Relaxed structures from a DFT study of a Ge dangling bond (backed by two Ge and one O) near the interface of GeO2 on Ge(001)

They can include metastable forms and reference structures, such as a clean host or a free molecule. Learned potentials proposed many of the starting structures, and made any amorphous part.

A reaction's end (Ge124H6O63, charge +1, net moment 1 μB), relaxed in HSE06:
193
Lattice="11.3532 0 0 0 11.3532 0 0.4811 -0.3806 28.5721" pbc="T T T"
O 4.997 4.85 0.138
H 4.331 9.297 0.068
O 5.799 0.542 0.581
O 8.571 8.246 0.816
O 3.148 2.838 0.856
H 11.148 5.439 1.025
Ge 7.196 1.359 1.314
Ge 2.019 7.432 1.28
Ge 9.757 9.483 1.318
Ge 1.955 1.659 1.444
Ge 4.268 4.037 1.523
Ge 10.174 4.372 1.524
Ge 3.847 9.171 1.495
Ge 7.443 7.118 1.651
Ge 0.187 8.397 2.658
Ge 3.037 11.184 2.712
Ge 8.596 11.198 2.661
Ge 0.162 2.76 2.756
Ge 5.903 2.785 2.834
Ge 2.929 5.647 2.755
Ge 5.725 8.36 2.86
Ge 8.731 5.601 3.025
Ge 10.059 1.273 4.088
Ge 1.507 9.884 4.145
Ge 4.475 1.26 4.156
Ge 1.534 4.208 4.186
Ge 7.174 9.868 4.166
Ge 7.246 4.173 4.31
Ge 4.385 6.917 4.276
Ge 10.204 7.054 4.261
Ge 3.005 2.737 5.53
Ge 8.698 2.697 5.605
Ge 2.947 8.433 5.582
Ge 8.665 8.467 5.569
Ge 0.099 11.264 5.591
Ge 0.191 5.597 5.689
Ge 5.801 5.552 5.712
Ge 5.841 11.261 5.664
Ge 1.555 1.346 6.957
Ge 10.09 4.151 7.024
Ge 7.26 7.036 7.002
Ge 4.386 9.83 7.012
Ge 10.051 9.86 7.038
Ge 7.272 1.319 7.055
Ge 4.375 4.113 7.058
Ge 1.595 7.02 7.074
Ge 2.962 -0.076 8.393
Ge 0.169 2.745 8.438
Ge 8.658 5.597 8.412
Ge 5.83 8.427 8.441
Ge 8.667 -0.089 8.503
Ge 5.824 2.723 8.46
Ge 2.998 5.577 8.49
Ge 11.482 8.431 8.454
Ge 4.373 1.31 9.842
Ge 7.236 4.193 9.819
Ge 1.571 9.863 9.825
Ge 10.116 1.338 9.877
Ge 1.557 4.158 9.887
Ge 4.441 7.003 9.88
Ge 10.06 6.998 9.856
Ge 7.223 9.84 9.891
Ge 8.674 2.809 11.226
Ge 5.758 -0.102 11.284
Ge 11.54 -0.1 11.292
Ge 2.991 2.73 11.304
Ge 5.843 5.564 11.308
Ge 11.478 5.589 11.287
Ge 8.647 8.408 11.307
Ge 3.004 8.462 11.25
Ge 7.193 1.405 12.557
Ge 1.577 7.046 12.624
Ge 1.602 1.297 12.74
Ge 4.393 4.165 12.724
Ge 10.045 4.192 12.714
Ge 7.234 6.978 12.738
Ge 10.122 9.823 12.676
Ge 4.363 9.854 12.764
Ge 8.613 -0.026 13.886
Ge 11.507 2.748 14.07
Ge 5.858 2.757 14.122
Ge 2.94 5.622 14.075
Ge 5.761 8.371 14.143
Ge 11.548 8.383 14.132
Ge 8.717 5.657 14.206
Ge 2.959 -0.111 14.288
Ge 7.349 9.811 15.288
Ge 10.043 1.265 15.359
Ge 1.283 4.447 15.449
Ge 7.263 4.183 15.538
Ge 4.642 1.169 15.593
Ge 4.251 7.032 15.614
Ge 10.324 6.877 15.652
Ge 1.53 9.776 15.713
H 2.453 3.331 16.002
Ge 9.215 8.886 16.531
Ge 10.869 10.777 16.71
Ge 8.897 2.861 16.796
Ge 5.665 5.487 16.87
Ge 6.088 11.038 16.915
Ge 3.625 2.844 17.087
O 9.984 4.145 17.223
Ge 2.912 8.394 17.278
O 4.49 4.296 17.513
Ge 11.337 5.283 17.529
H 6.944 0.571 17.818
O 8.432 8.816 18.137
O 6.395 6.428 18.179
O 10.848 0.16 18.334
O 8.419 2.131 18.339
O 2.593 2.449 18.433
Ge 4.674 9.707 18.392
O 2.041 7.402 18.533
O 4 -0.255 19.253
O 10.654 7.479 19.366
O 6.777 3.912 19.593
O 5.479 8.714 19.618
Ge 6.354 7.215 19.743
Ge 9.185 8.413 19.65
O 1.099 9.697 19.656
Ge 8.266 3.002 19.835
Ge 0.944 7.967 19.791
Ge 11.098 10.781 19.889
Ge 2.646 2.943 20.118
O 9.697 3.94 20.142
O 3.899 4.127 20.29
O 7.946 7.493 20.433
O 1.147 3.725 20.466
O 9.713 9.866 20.469
Ge 5.543 4.406 20.745
Ge 4.016 0.215 20.923
O 5.645 6.131 20.927
O 11.555 0.682 20.968
O 2.906 1.539 21.098
O 8.064 1.922 21.182
O 5.63 0.723 21.33
Ge 10.985 3.857 21.316
O 1.24 7.549 21.455
O 3.555 10.206 21.884
Ge 6.601 1.919 22.134
O 10.918 5.384 22.097
O 5.916 3.529 22.203
Ge 11.281 1.053 22.649
O 10.715 2.696 22.572
O 5.697 8.385 22.585
Ge 0.43 6.712 22.773
O 10.118 -0.063 23.248
Ge 4.451 9.479 23.184
O 3.405 2.88 23.635
O 10.446 7.526 23.599
O 1.325 0.982 23.687
O 7.707 6.4 23.707
O 6.996 1.528 23.763
Ge 6.123 7.153 23.775
O 1.717 6.263 23.865
H 3.926 3.575 24.046
O 4.675 6.134 23.972
O 3.253 8.618 24.11
O 5.064 10.813 24.127
Ge 3.192 6.932 24.546
Ge 2.114 2.24 24.604
Ge 9.239 6.707 24.599
O 7.945 10.368 24.62
Ge 6.581 0.098 24.656
Ge 9.551 -0.293 24.888
O 0.981 3.525 24.904
O 10.046 5.243 25.114
O 6.043 8.218 25.17
O 10.464 9.771 25.6
H 9.544 0.982 25.707
O 2.813 1.523 26.03
Ge 11.233 4.302 25.985
O 8.728 7.611 26.018
O 6.417 0.656 26.301
O 3.071 6.7 26.274
Ge 7.096 8.004 26.524
O 1.689 10.215 26.48
O 10.37 3.012 26.803
Ge 11.534 9.458 26.908
O 0.472 7.748 26.961
Ge 2.66 0.16 27.084
O 0.845 5.111 27.207
O 6.396 6.605 27.283
Ge 1.735 6.619 27.422
O 6.89 9.439 27.495
O 4.193 10.775 27.477
Ge 5.931 10.921 27.558
O 8.098 4.335 27.677
Ge 9.346 3.222 28.214
Ge 6.94 5.413 28.436
O 10.83 9.925 28.442
O 1.788 0.661 28.511
O 8.611 1.654 28.549
